Relaxed surfaces of NdRuSiH (P4/nmm)

Miller indices refer to the conventional cell with roughly a = 4.2 Å, c = 7.5 Å. A slab's termination, or an adsorbate's site, needn't be the most stable one. Unless it was free, the lattice is the bulk crystal's, which may come from another functional.

A (001) slab (4 H, 4 Nd, 4 Ru and 4 Si atoms), relaxed in r2SCAN with the first 5 atoms held:
16
Lattice="4.1608 0 0 0 4.1608 0 0 0 29.2562" pbc="T T F"
Si 1.04 1.04 12.614
Nd 3.121 3.121 14.002
H 3.121 1.04 15.254
H 1.04 3.121 15.254
Nd 1.04 1.04 16.506
H 3.121 1.04 7.897
H 1.04 3.121 7.897
Nd 1.04 1.04 8.722
Si 3.121 3.121 10.47
Ru 3.121 1.04 11.512
Ru 1.04 3.121 11.512
Si 3.121 3.121 17.902
Ru 3.121 1.04 19.051
Ru 1.04 3.121 19.051
Si 1.04 1.04 20.224
Nd 3.121 3.121 21.214

A (101) slab (6 H, 6 Nd, 6 Ru and 6 Si atoms), relaxed in r2SCAN:
24
Lattice="4.1608 0 0 0 8.5717 0 0 0 25.6894" pbc="T T F"
Si 1.04 5.141 7.817
Ru 3.121 5.994 8.34
H 1.04 1.649 8.417
Nd 3.121 2.85 8.968
Nd 1.04 8.123 9.596
H 3.121 0.719 10.059
Ru 1.04 5.034 10.138
Si 3.121 6.014 10.7
Si 1.04 3.019 11.401
Ru 3.121 4.003 11.922
H 1.04 8.314 11.933
Nd 3.121 0.822 12.549
Nd 1.04 6.223 13.141
Ru 1.04 3.042 13.768
H 3.121 7.302 13.756
Si 3.121 4.026 14.288
Si 1.04 1.031 14.989
Ru 3.121 2.01 15.552
H 1.04 6.326 15.63
Nd 3.121 7.494 16.094
Nd 1.04 4.195 16.721
Ru 1.04 1.051 17.35
H 3.121 5.396 17.272
Si 3.121 1.904 17.872

A (112) slab (10 H, 10 Nd, 10 Ru and 10 Si atoms), relaxed in r2SCAN:
40
Lattice="5.8843 0 0 0 9.5281 0 0 0 25.7224" pbc="T T F"
Si 0 7.488 7.886
Nd 2.942 2.998 8.105
H 1.626 1.043 8.285
H 4.258 1.043 8.285
Ru 1.594 5.868 8.252
Ru 4.29 5.868 8.252
Si 0 4.172 8.692
Nd 2.942 8.655 8.761
Nd 0 1.15 10.032
Si 2.942 5.884 10.187
Ru 1.452 4.066 10.539
Ru 4.432 4.066 10.539
H 1.45 8.829 10.557
H 4.434 8.829 10.557
Nd 0 6.917 10.959
Si 2.942 2.283 11.056
Si 0 4.051 12.423
Nd 2.942 8.898 12.499
Ru 1.455 2.26 12.861
Ru 4.429 2.26 12.861
H 1.446 7.024 12.861
H 4.438 7.024 12.861
Nd 2.942 5.15 13.223
Si 0 0.469 13.3
Si 2.942 2.237 14.666
Nd 0 7.132 14.764
Ru 1.452 0.455 15.184
Ru 4.432 0.455 15.184
H 1.45 5.22 15.166
H 4.434 5.22 15.166
Si 2.942 8.165 15.535
Nd 0 3.37 15.69
Si 0 0.349 17.03
Nd 2.942 5.394 16.961
H 1.626 3.478 17.438
H 4.258 3.478 17.438
Ru 1.594 8.181 17.47
Ru 4.29 8.181 17.47
Nd 2.942 1.522 17.618
Si 0 6.56 17.837

A (213) slab (14 H, 14 Nd, 14 Ru and 14 Si atoms), relaxed in r2SCAN:
56
Lattice="9.3038 0 0 -1.8608 9.3447 0 0 0 25.2197" pbc="T T F"
Ru -0.171 3.82 7.782
H -1.399 8.431 7.805
Si 7.022 4.756 7.907
Nd 0.337 6.645 7.984
H 1.186 8.825 8.522
Si 4.085 2.725 8.6
Ru 2.29 4.154 8.618
Nd 1.415 1.141 8.689
Ru 5.122 4.7 9.197
H 6.236 0.132 9.291
Si 3.27 6.187 9.307
Nd 6.068 7.809 9.371
H 8.82 0.635 9.955
Nd 6.986 2.256 10.006
Si 0.481 3.812 10.039
Ru 7.915 5.283 10.007
Nd 2.39 9.015 10.562
H 2.34 1.152 10.78
Ru 1.421 5.855 10.773
Si -0.454 7.294 10.873
H 5.127 1.734 11.448
Si 6.016 4.931 11.407
Ru 4.181 6.389 11.484
Nd 3.248 3.281 11.565
H 7.884 2.27 12.192
Ru 6.954 6.947 12.211
Nd 0.451 0.725 12.262
Si 5.096 8.411 12.294
Si 2.347 6.04 12.925
H 1.42 2.836 13.027
Nd -0.451 4.38 12.958
Ru 0.489 7.503 13.009
Nd 6.056 1.825 13.655
Ru 3.262 8.061 13.735
Si 3.288 0.175 13.813
H 4.177 3.372 13.772
Si -1.407 7.156 14.347
H 6.964 3.954 14.44
Ru 6.022 8.596 14.446
Nd 5.053 5.436 14.658
Si 8.823 1.294 15.181
Nd 2.317 2.85 15.213
Ru -0.472 9.168 15.212
H 0.483 4.471 15.265
Nd 1.375 6.642 15.849
H 3.068 4.974 15.929
Si 4.173 8.263 15.913
Ru 4.181 0.406 16.023
Nd 7.888 3.965 16.531
Ru 7.014 0.952 16.602
Si 5.218 2.381 16.62
H 6.257 5.626 16.698
Nd 7.106 7.805 17.236
Si 2.282 0.35 17.313
Ru 0.171 1.286 17.437
H -0.462 6.019 17.414

A (102) slab (8 H, 8 Nd, 8 Ru and 8 Si atoms), relaxed in r2SCAN:
32
Lattice="4.1608 0 0 0 11.1987 0 0 0 25.2653" pbc="T T F"
H 1.04 3.027 7.77
Ru 1.04 8.956 7.833
Si 1.04 6.667 8.305
Nd 1.04 0.737 8.512
Si 3.121 9.689 8.626
Nd 3.121 4.093 8.777
H 3.121 1.708 9.115
Ru 3.121 7.361 9.097
Ru 1.04 5.729 10.453
H 1.04 0.173 10.677
Nd 1.04 8.963 10.952
Si 1.04 3.43 11.109
Si 3.121 6.497 11.294
Nd 3.121 0.979 11.576
Ru 3.121 4.209 11.894
H 3.121 9.825 11.978
H 1.04 8.312 13.287
Ru 1.04 2.729 13.372
Nd 1.04 5.959 13.689
Si 1.04 0.441 13.971
Si 3.121 3.509 14.156
Nd 3.121 9.174 14.313
H 3.121 6.765 14.588
Ru 3.121 1.209 14.812
H 1.04 5.23 16.15
Ru 1.04 10.776 16.168
Nd 1.04 2.845 16.488
Si 1.04 8.448 16.639
Nd 3.121 6.202 16.753
Si 3.121 0.271 16.96
Ru 3.121 9.18 17.433
H 3.121 3.911 17.495

A (001) slab (8 H, 8 Nd, 8 Ru and 8 Si atoms), relaxed in r2SCAN:
32
Lattice="5.8843 0 0 0 5.8843 0 0 0 30.5081" pbc="T T F"
H 2.942 1.471 7.896
H 2.942 4.413 7.896
Nd 1.695 0 9.067
Nd 4.19 2.942 9.067
Si 4.451 0 10.413
Si 1.434 2.942 10.413
Ru 0 1.471 11.513
Ru 2.942 1.471 11.485
Ru 0 4.413 11.513
Ru 2.942 4.413 11.485
Si 1.473 0 12.624
Si 4.412 2.942 12.624
Nd 4.436 0 14.004
Nd 1.448 2.942 14.004
H 0 1.471 15.249
H 0 4.413 15.249
H 2.942 1.471 15.259
H 2.942 4.413 15.259
Nd 1.494 0 16.504
Nd 4.39 2.942 16.504
Si 4.415 0 17.885
Si 1.469 2.942 17.885
Ru 0 1.471 19.023
Ru 2.942 1.471 18.996
Ru 0 4.413 19.023
Ru 2.942 4.413 18.996
Si 1.508 0 20.095
Si 4.376 2.942 20.095
Nd 4.637 0 21.442
Nd 1.247 2.942 21.442
H 0 1.471 22.612
H 0 4.413 22.612

A (103) slab (10 H, 10 Nd, 10 Ru and 10 Si atoms), relaxed in r2SCAN:
40
Lattice="4.1608 0 0 0 14.5592 0 0 0 25.1576" pbc="T T F"
Ru 1.04 11.944 7.838
H 3.121 4.771 7.853
Si 1.04 9.606 7.871
Nd 3.121 7.028 8.05
H 1.04 2.539 8.801
Ru 3.121 10.154 8.801
Si 3.121 12.523 8.754
Nd 1.04 0.193 9.078
H 3.121 1.049 9.847
Nd 3.121 3.516 9.762
Ru 1.04 8.31 9.839
Si 1.04 5.944 10.068
Si 3.121 8.923 10.825
Nd 1.04 11.374 10.924
Ru 3.121 6.549 10.982
H 1.04 13.795 11.091
Si 1.04 2.392 12.135
Ru 1.04 4.746 12.06
H 3.121 12.018 12.073
Nd 3.121 14.412 12.098
Si 3.121 5.323 13.022
Ru 3.121 2.969 13.097
Nd 1.04 7.862 13.06
H 1.04 10.256 13.084
H 3.121 8.479 14.067
Ru 1.04 1.166 14.175
Nd 3.121 10.9 14.233
Si 1.04 13.352 14.333
Si 3.121 1.771 15.09
H 1.04 6.666 15.311
Ru 3.121 13.964 15.319
Nd 1.04 4.199 15.396
Nd 3.121 7.522 16.079
H 3.121 5.176 16.357
Si 1.04 9.751 16.404
Ru 1.04 12.12 16.356
Nd 1.04 0.687 17.108
H 1.04 2.944 17.305
Ru 3.121 10.33 17.319
Si 3.121 12.668 17.287

A (203) slab (14 H, 14 Nd, 14 Ru and 14 Si atoms), relaxed in r2SCAN:
56
Lattice="4.1608 0 0 0 19.5052 0 0 0 26.7103" pbc="T T F"
H 1.04 0.661 7.849
Si 1.04 4.261 7.936
Ru 3.121 4.996 8.604
Ru 1.04 14.96 8.606
Nd 3.121 1.829 8.69
Nd 1.04 17.992 8.882
Si 3.121 15.788 9.295
H 1.04 9.139 9.41
Si 1.04 12.754 9.394
H 3.121 19.036 9.37
Ru 3.121 13.553 10.079
Ru 1.04 3.724 10.2
Nd 1.04 6.878 10.22
Nd 3.121 10.244 10.179
Si 3.121 4.591 10.932
H 3.121 7.936 10.867
Si 1.04 1.521 11.112
H 1.04 17.742 11.103
Ru 1.04 12.141 11.652
Nd 1.04 15.392 11.7
Ru 3.121 2.396 11.788
Nd 3.121 18.65 11.898
Si 3.121 13.008 12.374
H 1.04 6.634 12.546
Si 1.04 9.948 12.585
H 3.121 16.38 12.603
Nd 3.121 7.593 13.33
Ru 3.121 10.822 13.267
Ru 1.04 1.128 13.444
Nd 1.04 4.358 13.38
Si 3.121 2.002 14.125
H 1.04 15.076 14.107
H 3.121 5.316 14.164
Si 1.04 18.447 14.336
Nd 1.04 12.806 14.812
Ru 1.04 9.554 14.923
Nd 3.121 16.063 15.01
Ru 3.121 19.314 15.058
Si 3.121 10.43 15.598
H 3.121 13.714 15.607
H 1.04 4.015 15.843
Si 1.04 7.359 15.778
Nd 1.04 1.706 16.532
Nd 3.121 5.072 16.49
Ru 3.121 8.226 16.51
Ru 1.04 17.902 16.631
H 3.121 2.811 17.3
H 1.04 12.419 17.34
Si 3.121 18.702 17.316
Si 1.04 15.667 17.416
Nd 3.121 13.464 17.828
Nd 1.04 10.121 18.02
Ru 1.04 6.954 18.106
Ru 3.121 16.495 18.105
Si 3.121 7.689 18.774
H 3.121 11.289 18.861

A (214) slab (16 H, 16 Nd, 16 Ru and 16 Si atoms), relaxed in r2SCAN:
64
Lattice="9.3038 0 0 3.7215 10.5622 0 0 0 25.4218" pbc="T T F"
H 11.689 7.798 7.765
Ru 9.799 2.208 7.85
Si 2.329 0.862 8.093
Nd 4.121 6.066 8.229
Si 10.733 4.302 8.264
Nd 12.692 9.91 8.42
Ru 3.332 2.939 8.512
H 4.977 8.248 8.482
Si 7.851 2.197 9.14
Ru 5.944 3.597 9.065
H 8.102 8.968 9.168
Nd 9.813 7.33 9.396
Si 6.974 5.652 9.615
Nd 5.059 0.613 9.685
Ru 8.851 4.274 9.658
H 10.675 9.609 9.653
Ru 2.322 4.955 10.342
Nd 6.13 8.706 10.515
H 4.204 10.204 10.493
Si 4.182 3.472 10.606
Nd 1.374 1.872 10.819
Si 3.269 7.054 10.976
Ru 5.128 5.593 11.058
H 3.267 0.305 11.15
Ru 7.903 6.242 11.696
H 6.026 0.934 11.761
Si 9.749 4.786 11.8
Nd 11.615 9.981 11.99
Nd 6.986 3.126 12.072
Si 8.82 8.342 12.258
H 8.834 1.607 12.357
Ru 10.677 6.895 12.351
H 2.33 2.254 13.065
Ru 4.209 7.528 13.071
Si 6.066 6.082 13.164
Nd 4.179 0.735 13.35
Nd 3.271 4.443 13.431
Si 5.137 9.638 13.622
H 5.138 2.928 13.661
Ru 6.983 8.182 13.726
H 7.897 3.557 14.271
Si 11.617 7.37 14.445
Ru 9.758 8.831 14.364
Nd 9.791 1.989 14.603
Si 6.983 0.39 14.816
H 10.682 4.22 14.929
Nd 8.756 5.718 14.906
Ru 12.564 9.469 15.079
Nd 6.106 3.248 15.737
H 4.211 4.815 15.769
Si 7.912 8.772 15.807
Ru 6.035 10.149 15.763
Nd 5.073 7.094 16.026
Si 3.314 1.665 16.282
H 6.784 5.456 16.254
Ru 5.22 0.265 16.357
Ru 7.832 0.923 16.91
H 9.909 6.176 16.94
Nd 2.194 4.513 17.002
Nd 10.765 8.358 17.193
Si 4.153 10.122 17.158
Si 8.836 3 17.329
Ru 1.366 1.654 17.572
H 3.197 6.626 17.657

A (111) slab (16 H, 16 Nd, 16 Ru and 16 Si atoms), relaxed in r2SCAN:
64
Lattice="5.8843 0 0 0 16.1018 0 0 0 26.4745" pbc="T T F"
Ru 1.443 14.981 7.973
Ru 4.442 14.981 7.973
Nd 2.942 4.181 8.474
Nd 0 12.44 8.453
Si 0 5.344 8.708
Si 2.942 13.497 8.848
H 1.643 2.413 9.141
H 4.241 2.413 9.141
H 1.314 10.491 9.163
H 4.571 10.491 9.163
Si 2.942 7.592 9.745
Si 0 15.506 9.697
Nd 2.942 0.59 9.912
Nd 0 8.784 10.117
Ru 1.454 5.954 10.406
Ru 4.43 5.954 10.406
Ru 1.475 13.916 10.643
Ru 4.409 13.916 10.643
Nd 0 2.885 10.798
Nd 2.942 11.001 10.818
Si 2.942 4.344 11.399
Si 0 12.338 11.595
H 1.458 1.306 11.85
H 4.426 1.306 11.85
H 1.467 9.405 11.853
H 4.418 9.405 11.853
Si 0 6.494 12.237
Si 2.942 14.423 12.426
Nd 2.942 7.732 12.84
Nd 0 15.746 12.841
Ru 1.455 4.87 13.127
Ru 4.429 4.87 13.127
Ru 1.487 12.832 13.347
Ru 4.397 12.832 13.347
Nd 2.942 1.956 13.633
Nd 0 9.969 13.635
Si 0 3.279 14.048
Si 2.942 11.208 14.238
H 1.484 0.294 14.625
H 4.4 0.294 14.625
H 1.476 8.297 14.621
H 4.409 8.297 14.621
Si 2.942 5.364 14.879
Si 0 13.357 15.075
Nd 0 6.7 15.656
Nd 2.942 14.816 15.676
Ru 1.467 3.786 15.832
Ru 4.417 3.786 15.832
Ru 1.488 11.748 16.069
Ru 4.397 11.748 16.069
Nd 2.942 8.918 16.358
Nd 0 1.01 16.563
Si 0 10.11 16.729
Si 2.942 2.196 16.778
H 1.629 7.21 17.312
H 4.256 7.21 17.312
H 1.299 15.289 17.333
H 4.585 15.289 17.333
Si 0 4.205 17.626
Si 2.942 12.358 17.766
Nd 2.942 5.262 18.021
Nd 0 13.521 18.001
Ru 1.5 2.721 18.502
Ru 4.385 2.721 18.502

A (302) slab (16 H, 16 Nd, 16 Ru and 16 Si atoms), relaxed in r2SCAN:
64
Lattice="4.1608 0 0 0 23.9729 0 0 0 27.3447" pbc="T T F"
Si 1.04 5.718 7.861
Ru 3.121 6.64 8.247
H 1.04 2.368 8.947
Si 1.04 21.229 9.078
Nd 1.04 8.909 9.215
Nd 3.121 3.641 9.316
Ru 3.121 22.149 9.472
H 3.121 9.941 9.593
Ru 1.04 5.979 10.171
H 1.04 17.845 10.182
Nd 1.04 0.473 10.412
Si 1.04 12.664 10.399
Nd 3.121 19.123 10.549
Si 3.121 7.014 10.593
H 3.121 1.684 10.709
Ru 3.121 13.653 10.765
Ru 1.04 21.463 11.387
H 1.04 9.456 11.46
Nd 1.04 15.923 11.642
Si 1.04 4.149 11.703
Si 3.121 22.512 11.804
Nd 3.121 10.591 11.869
H 3.121 17.172 11.937
Ru 3.121 5.197 12.079
H 1.04 0.995 12.695
Ru 1.04 12.972 12.711
Si 1.04 19.658 12.93
Nd 1.04 7.575 12.977
Nd 3.121 2.149 13.149
Si 3.121 14.037 13.085
Ru 3.121 20.702 13.304
H 3.121 8.742 13.416
H 1.04 16.482 13.928
Ru 1.04 4.522 14.041
Nd 1.04 23.074 14.196
Si 1.04 11.187 14.26
Si 3.121 5.565 14.414
Nd 3.121 17.649 14.368
H 3.121 0.256 14.65
Ru 3.121 12.252 14.634
Ru 1.04 20.027 15.265
H 1.04 8.052 15.408
Si 1.04 2.712 15.54
Nd 1.04 14.632 15.476
Si 3.121 21.075 15.642
Nd 3.121 9.301 15.703
H 3.121 15.768 15.885
Ru 3.121 3.761 15.958
Ru 1.04 11.57 16.58
H 1.04 23.54 16.636
Nd 1.04 6.1 16.796
Si 1.04 18.21 16.752
Nd 3.121 0.778 16.933
Si 3.121 12.56 16.946
H 3.121 7.379 17.163
Ru 3.121 19.245 17.173
H 1.04 15.282 17.752
Ru 1.04 3.075 17.872
Nd 1.04 21.583 18.029
Nd 3.121 16.315 18.13
Si 3.121 3.995 18.267
H 3.121 22.856 18.398
Ru 1.04 18.584 19.097
Si 3.121 19.506 19.484

A (210) slab (12 H, 12 Nd, 12 Ru and 12 Si atoms), relaxed in r2SCAN:
48
Lattice="7.4941 0 0 0 9.3038 0 0 0 25.7542" pbc="T T F"
Ru 0.473 0.732 7.923
Si 6.377 5.001 7.856
Nd 2.308 4.972 8.016
Ru 0.076 3.231 8.717
Si 1.158 7.92 8.668
Nd 5.196 7.829 8.836
H 3.651 3.343 8.884
H 4.892 0.956 9.031
Si 6.419 1.344 9.541
Nd 2.511 1.394 9.641
Ru 0.05 6.065 9.577
H 3.772 6.056 9.608
Ru 0.005 8.828 10.523
H 3.805 8.768 10.55
Si 1.142 4.175 10.609
Nd 4.969 4.218 10.619
H 3.801 2.322 11.534
Ru 7.433 2.315 11.453
Nd 2.527 6.97 11.49
Si 6.381 6.967 11.486
Si 1.104 0.472 12.402
H 3.747 5.125 12.437
Ru 7.493 5.118 12.424
Nd 5.026 0.467 12.471
Nd 2.468 3.255 13.284
Ru 0.001 7.907 13.331
H 3.747 7.9 13.317
Si 6.39 3.249 13.353
H 3.693 1.399 14.22
Ru 0.061 1.406 14.301
Si 1.113 6.058 14.268
Nd 4.967 6.055 14.265
Nd 2.525 8.807 15.135
Si 6.352 8.85 15.145
Ru 7.489 4.197 15.231
H 3.689 4.257 15.205
Nd 4.983 2.328 16.113
H 3.722 6.969 16.146
Si 1.076 2.378 16.213
Ru 7.444 6.961 16.178
H 2.602 2.765 16.723
H 3.843 0.379 16.87
Nd 2.298 5.196 16.918
Ru 7.419 0.49 17.037
Si 6.336 5.105 17.086
Nd 5.186 8.053 17.738
Ru 7.022 2.989 17.831
Si 1.117 8.024 17.899
